Relaxed surfaces of Sr3Lu2Si3O12 (Ia-3d)

Miller indices refer to the conventional cell with roughly a = 12.7 Å. A slab's termination, or an adsorbate's site, needn't be the most stable one. Unless it was free, the lattice is the bulk crystal's, which may come from another functional.

A (100) slab (16 Lu, 96 O, 24 Si and 24 Sr atoms), relaxed in r2SCAN+rVV10 with the first 68 atoms held:
160
Lattice="12.7108 0 0 0 12.7108 0 0 0 28.1108" pbc="T T F"
O 8.97 1.137 11.848
O 3.741 5.219 11.848
O 10.096 7.492 11.848
O 2.615 11.574 11.848
O 5.219 2.559 11.903
O 7.492 3.797 11.903
O 1.137 8.914 11.903
O 11.574 10.152 11.903
Si 1.589 0 12.467
Sr 4.767 0 12.467
Si 7.944 0 12.467
Sr 11.122 0 12.467
Lu 3.178 3.178 12.467
Lu 9.533 3.178 12.467
Sr 1.589 6.355 12.467
Si 4.767 6.355 12.467
Sr 7.944 6.355 12.467
Si 11.122 6.355 12.467
Lu 3.178 9.533 12.467
Lu 9.533 9.533 12.467
O 11.574 2.559 13.03
O 1.137 3.797 13.03
O 7.492 8.914 13.03
O 5.219 10.152 13.03
O 2.615 1.137 13.085
O 10.096 5.219 13.085
O 3.741 7.492 13.085
O 8.97 11.574 13.085
O 6.918 0.619 13.603
O 5.792 5.736 13.603
O 12.148 6.974 13.603
O 0.563 12.092 13.603
Si 0 3.178 14.055
Sr 6.355 3.178 14.055
Sr 0 9.533 14.055
Si 6.355 9.533 14.055
O 8.914 2.615 14.507
O 3.797 3.741 14.507
O 10.152 8.97 14.507
O 2.559 10.096 14.507
O 10.67 0.563 15.025
O 2.041 5.792 15.025
O 8.396 6.918 15.025
O 4.315 12.148 15.025
O 0.619 2.041 15.081
O 12.092 4.315 15.081
O 5.736 8.396 15.081
O 6.974 10.67 15.081
Lu 0 0 15.644
Lu 6.355 0 15.644
Sr 3.178 1.589 15.644
Si 9.533 1.589 15.644
Si 3.178 4.767 15.644
Sr 9.533 4.767 15.644
Lu 0 6.355 15.644
Lu 6.355 6.355 15.644
Sr 3.178 7.944 15.644
Si 9.533 7.944 15.644
Si 3.178 11.122 15.644
Sr 9.533 11.122 15.644
O 5.736 2.041 16.207
O 6.974 4.315 16.207
O 0.619 8.396 16.207
O 12.092 10.67 16.207
O 8.396 0.563 16.263
O 4.315 5.792 16.263
O 10.67 6.918 16.263
O 2.041 12.148 16.263
Si 6.354 9.533 7.741
Sr 0 9.536 7.808
O 3.863 2.343 8.142
O 8.85 4.014 8.146
O 2.321 8.827 8.195
O 10.387 10.236 8.192
O 2.047 0.418 8.747
O 4.283 6.912 8.696
O 6.995 8.363 8.67
O 5.714 10.704 8.67
O 8.427 12.152 8.695
O 10.666 5.941 8.75
O 11.82 1.834 8.974
O 0.89 4.523 8.976
Sr 9.442 1.827 9.065
Sr 3.268 4.528 9.061
Sr 9.599 8.066 9.236
Sr 3.111 11.002 9.243
Si 3.231 1.435 9.297
Si 9.482 4.922 9.299
Si 3.098 7.887 9.29
Si 9.613 11.178 9.288
Lu 0.045 0.106 9.435
Lu 6.481 0.078 9.387
Lu 6.23 6.278 9.387
Lu 12.669 6.253 9.434
O 12.121 8.406 9.827
O 0.591 10.663 9.827
O 4.371 0.363 9.898
O 6.992 2.02 9.909
O 5.719 4.336 9.91
O 8.341 5.995 9.9
O 2.006 6.876 9.978
O 10.707 12.189 9.971
O 3.774 8.953 10.402
O 8.94 10.111 10.403
O 2.647 2.469 10.456
O 10.068 3.892 10.458
Sr 0.001 3.177 10.742
Si 6.355 3.178 10.861
Si 0 9.535 10.883
Sr 6.355 9.535 10.898
O 5.792 6.994 11.33
O 6.919 12.071 11.329
O 0.562 0.644 11.371
O 12.157 5.722 11.378
O 10.167 2.627 16.774
O 2.491 3.769 16.774
O 8.918 8.95 16.773
O 3.732 10.162 16.803
Sr 12.62 2.972 17.158
Si 6.374 3.164 17.209
Sr 6.22 9.54 17.347
Si 12.686 9.546 17.258
O 12.134 0.651 17.688
O 7.092 6.808 17.713
O 5.679 12.263 17.695
O 9.279 5.222 18.111
O 4.418 8.159 18.146
O 11.55 8.899 18.216
O 1.158 10.137 18.183
O 10.085 11.587 18.213
O 3.49 1.162 18.326
O 7.512 2.609 18.278
O 5.224 3.712 18.272
O 0.784 5.43 18.518
Lu 9.554 3.143 18.702
Lu 3.158 3.233 18.661
Lu 9.449 9.517 18.74
Si 8.154 6.217 18.814
Lu 3.075 9.521 18.81
Si 11.072 0.023 18.864
Si 4.65 0.061 18.878
Sr 5.107 6.2 18.932
Sr 11.193 6.656 18.861
Sr 7.836 12.675 18.879
Sr 1.414 12.446 18.981
O 7.651 10.365 19.077
O 10.014 1.207 19.357
O 11.435 4.062 19.443
O 3.759 11.507 19.446
O 1.134 2.932 19.453
O 9.045 7.44 19.454
Si 0.274 4.256 19.742
O 3.134 5.111 19.787
Si 1.832 6.085 19.78
O 2.037 7.634 19.762
O 7.329 5.287 19.888
O 5.562 0.896 19.954
O 12.018 12.197 20.021
Sr 6.341 3.102 20.344
O 0.76 5.335 20.882

A (110) slab (16 Lu, 96 O, 24 Si and 24 Sr atoms), relaxed in r2SCAN+rVV10 with the first 88 atoms held:
160
Lattice="11.0079 0 0 -3.6693 10.3783 0 0 0 33.3758" pbc="T T F"
Lu 0 0 12.194
Lu 5.504 0 12.194
O 1.809 4.005 12.233
O 7.313 4.005 12.154
Lu -1.835 5.189 12.194
Lu 3.669 5.189 12.194
O 0.026 6.373 12.233
O 5.53 6.373 12.154
O 6.714 1.644 13.03
O 6.128 8.735 13.03
O 9.797 1.546 13.199
O 4.815 3.621 13.239
O 8.027 6.758 13.239
O 3.045 8.833 13.199
Sr 2.752 1.946 13.317
Si 6.421 3.243 13.317
Si 6.421 7.135 13.317
Sr -0.917 8.432 13.317
O 4.293 0.098 14.035
O -2.459 10.28 14.035
O -1.339 4.149 14.075
O 3.173 6.229 14.075
Sr 8.256 0 14.441
Si -0.917 2.595 14.441
Sr 0.917 5.189 14.441
Si 2.752 7.784 14.441
O 0.689 2.715 14.807
O 6.843 3.703 14.847
O 6 6.675 14.847
O 1.146 7.663 14.807
Si 4.587 0.649 15.564
O 3.695 2.037 15.643
Sr 4.587 4.541 15.564
Sr 8.256 5.838 15.564
O -1.861 8.341 15.643
Si -2.752 9.73 15.564
O 9.199 1.968 15.682
O 3.643 8.41 15.682
O 6.193 0.905 15.852
O 6.65 9.473 15.852
O 2.33 4.743 16.648
O -0.496 5.635 16.648
O 1.339 0.446 16.727
Lu 1.835 2.595 16.688
Lu 7.339 2.595 16.688
Lu 0 7.784 16.688
Lu 5.504 7.784 16.688
O 0.496 9.933 16.727
O 8.485 4.284 17.524
O 4.358 6.095 17.524
O -0.026 3.152 17.733
O 5.478 3.221 17.693
O 1.861 7.226 17.733
O 7.365 7.158 17.693
Sr 10.091 0.649 17.811
Si -0.917 4.541 17.811
Si 2.752 5.838 17.811
Sr 2.752 9.73 17.811
O 7.834 1.486 18.529
O 5.008 8.892 18.529
O 2.981 2.474 18.569
O -1.146 7.904 18.569
Sr 2.752 0 18.935
Si 4.587 2.595 18.935
Sr 6.421 5.189 18.935
Si -2.752 7.784 18.935
O 5.008 1.04 19.301
O -0.624 5.091 19.341
O 2.459 5.287 19.341
O -3.173 9.338 19.301
O 9.862 1.568 20.137
Si 8.256 1.946 20.058
Sr 0.917 3.243 20.058
Sr 0.917 7.135 20.058
Si 4.587 8.432 20.058
O 2.981 8.81 20.137
O 4.88 3.644 20.176
O 7.963 6.735 20.176
O 7.963 3.546 20.346
O 4.88 6.833 20.346
O 1.861 1.184 21.142
O -0.026 9.195 21.142
Lu 0 0 21.182
Lu 5.504 0 21.182
O 7.365 1.184 21.221
Lu -1.835 5.189 21.182
Lu 3.669 5.189 21.182
O 5.478 9.195 21.221
O 7.221 6.167 7.784
O 4.61 9.678 8.029
Lu 1.711 2.46 8.082
Lu 6.184 7.919 8.058
O 1.83 9.538 8.053
Sr -1.488 5.927 8.347
O 3.653 2.133 8.62
O -0.507 2.367 8.563
O 1.189 0.549 8.708
O -1.985 8.228 8.719
Si 3.203 9.884 8.697
Sr 2.651 5.947 8.867
O 4.654 6.94 8.964
Sr -0.256 9.837 9.329
Si -0.064 1.182 9.546
O 1.473 3.938 9.516
O 0.487 6.83 9.544
O 6.148 2.694 9.599
Si 4.574 2.59 9.935
Sr 6.318 5.252 9.898
O 6.75 8.148 10.057
Si -2.659 7.981 10.167
O 4.119 4.129 10.342
O 3.186 10.242 10.281
O 9.85 0.373 10.375
O 8.593 6.383 10.499
Sr 8.128 2.092 10.832
O 0.879 1.818 10.928
Si 0.843 3.516 10.977
O -0.735 3.825 11.015
O 4.216 1.435 11.083
O 2.512 6.725 11.148
Si 0.913 7.137 11.075
Sr 4.569 8.331 11.061
O -2.144 9.09 11.263
O 0.723 8.737 11.384
O 2.558 3.548 21.992
O -0.31 3.9 22.113
O 4.347 1.536 22.228
Si 2.748 1.948 22.301
Sr 6.404 3.141 22.315
O 2.381 6.624 22.293
O -0.956 7.007 22.448
Si -0.991 8.705 22.399
O -2.569 9.014 22.36
Sr 6.293 7.281 22.543
O 10.428 1.194 22.876
O 8.016 5.562 23.001
O 2.284 9.319 23.033
O 5.021 5.052 23.095
Si -0.824 2.792 23.209
O 8.585 2.958 23.319
Si 2.74 7.779 23.441
Sr 8.152 0.063 23.478
O 2.322 1.641 23.832
Si -1.899 6.372 23.83
O 4.314 7.883 23.777
O -0.362 9.127 23.86
Sr 1.578 4.648 24.047
O 6.489 1.751 24.412
Sr 4.485 0.758 24.509
O -0.151 3.039 24.657
Si 5.037 4.695 24.678
O -0.646 5.738 24.668
O 1.818 7.322 24.755
O -2.342 7.556 24.813
Sr 0.346 0.737 25.029
Lu 8.019 2.73 25.318
O 3.665 4.349 25.323
O 6.444 4.489 25.347
Lu -0.124 7.649 25.294
O 9.056 0.978 25.592

A (100) slab (16 Lu, 96 O, 24 Si and 24 Sr atoms), relaxed in r2SCAN+rVV10 with the first 64 atoms held:
160
Lattice="12.7108 0 0 0 12.7108 0 0 0 27.6588" pbc="T T F"
O 3.741 1.137 11.848
O 8.97 5.219 11.848
O 2.615 7.492 11.848
O 10.096 11.574 11.848
O 7.492 2.559 11.903
O 5.219 3.797 11.903
O 11.574 8.914 11.903
O 1.137 10.152 11.903
Sr 1.589 0 12.467
Si 4.767 0 12.467
Sr 7.944 0 12.467
Si 11.122 0 12.467
Lu 3.178 3.178 12.467
Lu 9.533 3.178 12.467
Si 1.589 6.355 12.467
Sr 4.767 6.355 12.467
Si 7.944 6.355 12.467
Sr 11.122 6.355 12.467
Lu 3.178 9.533 12.467
Lu 9.533 9.533 12.467
O 1.137 2.559 13.03
O 11.574 3.797 13.03
O 5.219 8.914 13.03
O 7.492 10.152 13.03
O 10.096 1.137 13.085
O 2.615 5.219 13.085
O 8.97 7.492 13.085
O 3.741 11.574 13.085
O 5.792 0.619 13.603
O 6.918 5.736 13.603
O 0.563 6.974 13.603
O 12.148 12.092 13.603
Si 0 3.178 14.055
Sr 6.355 3.178 14.055
Sr 0 9.533 14.055
Si 6.355 9.533 14.055
O 3.797 2.615 14.507
O 8.914 3.741 14.507
O 2.559 8.97 14.507
O 10.152 10.096 14.507
O 2.041 0.563 15.025
O 10.67 5.792 15.025
O 4.315 6.918 15.025
O 8.396 12.148 15.025
O 12.092 2.041 15.081
O 0.619 4.315 15.081
O 6.974 8.396 15.081
O 5.736 10.67 15.081
Lu 0 0 15.644
Lu 6.355 0 15.644
Si 3.178 1.589 15.644
Sr 9.533 1.589 15.644
Sr 3.178 4.767 15.644
Si 9.533 4.767 15.644
Lu 0 6.355 15.644
Lu 6.355 6.355 15.644
Si 3.178 7.944 15.644
Sr 9.533 7.944 15.644
Sr 3.178 11.122 15.644
Si 9.533 11.122 15.644
O 6.974 2.041 16.207
O 5.736 4.315 16.207
O 12.092 8.396 16.207
O 0.619 10.67 16.207
Si 0 3.178 7.716
Si 6.355 9.533 7.716
Sr 6.355 3.178 7.78
Sr 0 9.533 7.78
O 8.655 2.469 8.12
O 4.055 3.887 8.12
O 10.411 8.824 8.12
O 2.3 10.242 8.12
O 10.599 0.502 8.623
O 2.112 5.854 8.623
O 8.467 6.857 8.623
O 4.244 12.209 8.623
O 0.63 2.024 8.721
O 12.081 4.331 8.721
O 5.726 8.379 8.721
O 6.985 10.687 8.721
Si 9.404 1.504 9.206
Si 3.307 4.851 9.206
Si 9.662 7.859 9.206
Si 3.049 11.207 9.206
Sr 3.212 1.712 9.27
Sr 9.499 4.644 9.27
Sr 3.144 8.067 9.27
Sr 9.567 10.999 9.27
Lu 12.553 0.08 9.421
Lu 0.158 6.276 9.421
Lu 6.513 6.435 9.421
Lu 6.198 12.631 9.421
O 8.297 0.411 9.791
O 5.777 2.033 9.81
O 6.934 4.322 9.81
O 4.414 5.945 9.791
O 10.77 6.766 9.791
O 0.578 8.389 9.81
O 12.133 10.678 9.81
O 1.941 12.3 9.791
O 10.07 2.523 10.335
O 2.641 3.832 10.335
O 8.997 8.879 10.335
O 3.714 10.187 10.335
Si 6.355 3.178 10.905
Si 0 9.533 10.905
Sr 0 3.178 10.97
Sr 6.355 9.533 10.97
O 12.13 0.662 11.316
O 0.58 5.693 11.316
O 6.936 7.018 11.316
O 5.775 12.048 11.316
O 4.335 0.565 16.156
O 8.376 5.79 16.156
O 2.02 6.92 16.156
O 10.69 12.146 16.156
O 2.58 2.621 16.753
O 10.131 3.735 16.753
O 3.775 8.976 16.753
O 8.936 10.09 16.753
Si 6.355 3.178 17.261
Si 0 9.533 17.261
Sr 0 3.178 17.478
Sr 6.355 9.533 17.478
O 0.618 0.6 17.637
O 12.093 5.756 17.637
O 5.738 6.955 17.637
O 6.973 12.111 17.637
O 9.05 1.123 18.031
O 3.661 5.232 18.031
O 10.016 7.479 18.031
O 2.695 11.587 18.031
O 5.226 2.508 18.204
O 7.485 3.848 18.204
O 1.129 8.863 18.204
O 11.581 10.203 18.204
Si 1.724 0.009 18.733
Lu 3.248 3.171 18.727
Lu 9.463 3.184 18.727
Si 10.987 6.346 18.733
Si 4.632 6.365 18.733
Lu 3.107 9.527 18.727
Lu 9.603 9.539 18.727
Si 8.079 12.702 18.733
Sr 5.009 0.115 19.136
Sr 7.701 6.24 19.136
Sr 1.346 6.47 19.136
Sr 11.365 12.596 19.136
O 11.261 2.286 19.173
O 1.45 4.069 19.173
O 7.805 8.642 19.173
O 4.906 10.425 19.173
O 2.74 1.162 19.288
O 9.971 5.194 19.288
O 3.616 7.517 19.288
O 9.095 11.549 19.288
O 7.243 0.684 19.916
O 5.467 5.672 19.916
O 11.823 7.039 19.916
O 0.888 12.027 19.916

A (211) slab (16 Lu, 96 O, 24 Si and 24 Sr atoms), relaxed in r2SCAN+rVV10 with the first 66 atoms held:
160
Lattice="11.0079 0 0 0 17.9758 0 0 0 25.4761" pbc="T T F"
Sr 2.752 3.37 10.83
Sr 8.256 5.617 10.83
Si 2.752 12.358 10.83
Si 8.256 14.605 10.83
O 3.695 1.045 10.921
O 9.199 1.005 10.852
O 9.199 7.943 10.921
O 3.695 7.982 10.852
O 8.485 10.869 11.358
O 2.981 16.095 11.358
Lu 1.835 0 11.478
Lu 7.339 0 11.478
Si 10.091 2.247 11.478
Si 4.587 6.741 11.478
Lu 1.835 8.988 11.478
Lu 7.339 8.988 11.478
Si 10.091 11.235 11.478
Si 4.587 15.729 11.478
O 0.689 1.881 11.599
O 6.193 7.107 11.599
O 5.478 10.033 12.036
O 10.982 16.931 12.036
Si 6.421 3.37 12.127
Si 0.917 5.617 12.127
O 10.982 9.993 12.104
Sr 6.421 12.358 12.127
Sr 0.917 14.605 12.127
O 5.478 16.97 12.104
O 2.459 12.646 12.429
O 7.963 14.318 12.429
O 4.815 3.449 12.505
O 10.319 5.539 12.505
O 10.384 12.476 12.527
O 4.88 14.487 12.527
O 6.843 1.841 12.587
O 1.339 7.147 12.587
O 1.809 4.454 12.889
O 7.313 4.533 12.889
O 9.669 2.613 13.033
O 4.165 6.375 13.033
O 2.981 9.824 13.167
O 8.485 17.14 13.167
Sr 4.587 1.123 13.424
Sr 10.091 7.864 13.424
Si 4.587 10.111 13.424
Si 10.091 16.852 13.424
O 2.33 0.039 13.627
O 7.834 8.948 13.627
O 4.88 11.641 13.975
O 10.384 15.323 13.975
Sr 0.917 2.247 14.073
Lu 3.669 4.494 14.073
Lu 9.173 4.494 14.073
Sr 6.421 6.741 14.073
Sr 0.917 11.235 14.073
Lu 3.669 13.482 14.073
Lu 9.173 13.482 14.073
Sr 6.421 15.729 14.073
O 7.963 11.641 14.171
O 2.459 15.323 14.171
O 10.512 0.039 14.519
O 5.008 8.948 14.519
Sr 8.256 1.123 14.722
Sr 2.752 7.864 14.722
Si 8.256 10.111 14.722
Si 2.752 16.852 14.722
O 10.396 12.221 7.461
O 4.892 14.743 7.461
O 10.202 1.47 7.981
O 4.698 7.518 7.981
Sr 0.623 10.463 8.265
O 6.029 11.475 8.306
O 0.525 15.489 8.306
Sr 6.127 16.501 8.265
O 9.649 9.064 8.459
O 4.145 17.899 8.459
Si 0.644 1.538 8.584
O 1.334 2.974 8.599
O 6.838 6.014 8.599
Si 6.148 7.45 8.584
Sr 8.377 11.24 8.597
Sr 2.873 15.724 8.597
Lu 5.498 13.383 8.898
Lu 11.002 13.581 8.898
Sr 8.106 2.105 9.003
O 4.467 2.616 8.966
O 9.971 6.372 8.966
Sr 2.602 6.883 9.003
Lu 5.432 4.422 9.098
Lu 10.936 4.566 9.098
O 1.257 0.289 9.291
O 6.761 8.699 9.291
Si 4.587 1.035 9.514
Si 10.091 7.953 9.514
Sr 4.668 10.151 9.59
Sr 10.172 16.813 9.59
O 6.243 0.785 9.697
O 0.739 8.203 9.697
O 1.93 13.434 9.915
O 7.434 13.529 9.915
O 10.562 11.627 10.004
O 5.058 15.337 10.004
O 2.364 10.804 10.299
O 7.868 16.16 10.299
O 9.759 3.463 10.363
O 4.255 5.525 10.363
O 6.728 3.66 10.49
O 1.224 5.328 10.49
O 4.343 12.433 10.476
O 9.847 14.531 10.476
O 3.123 2.6 14.931
O 8.627 6.388 14.931
O 9.834 10.121 15.207
O 4.33 16.843 15.207
O 5.973 1.697 15.257
O 0.469 7.291 15.257
O 7.927 3.438 15.436
O 5.45 4.432 15.362
O 10.954 4.555 15.362
O 2.423 5.55 15.436
O 10.636 12.605 15.575
O 5.132 14.359 15.575
O 2.571 12.407 15.654
O 8.075 14.557 15.654
Si 6.388 3.196 15.943
Si 0.884 5.792 15.943
O 7.224 9.973 15.949
O 1.72 16.991 15.949
O 2.059 9.852 15.954
O 7.563 17.112 15.954
Si 3.021 11.033 16.324
Si 8.525 15.931 16.324
Sr 6.545 12.314 16.366
Sr 1.041 14.649 16.366
O 1.16 1.903 16.509
O 6.664 7.085 16.509
Lu 11.002 0.126 16.626
Si 2.754 2.321 16.588
Si 8.258 6.667 16.588
Lu 5.498 8.862 16.626
Si 10.011 11.404 16.579
Si 4.507 15.56 16.579
O 9.399 1.347 16.865
O 3.896 7.64 16.865
O 4.414 10.877 17.034
O 9.917 16.087 17.034
Lu 5.595 0.619 17.099
O 3.637 1.054 17.066
O 9.141 7.934 17.066
Lu 0.091 8.369 17.099
O 8.684 11.982 17.18
O 3.18 14.982 17.18
O 6.176 2.79 17.486
O 2.955 3.611 17.482
Sr 9.908 3.575 17.46
Sr 4.404 5.413 17.46
O 8.459 5.377 17.482
O 0.672 6.198 17.486
O 10.999 10.546 17.487
O 5.495 16.418 17.487
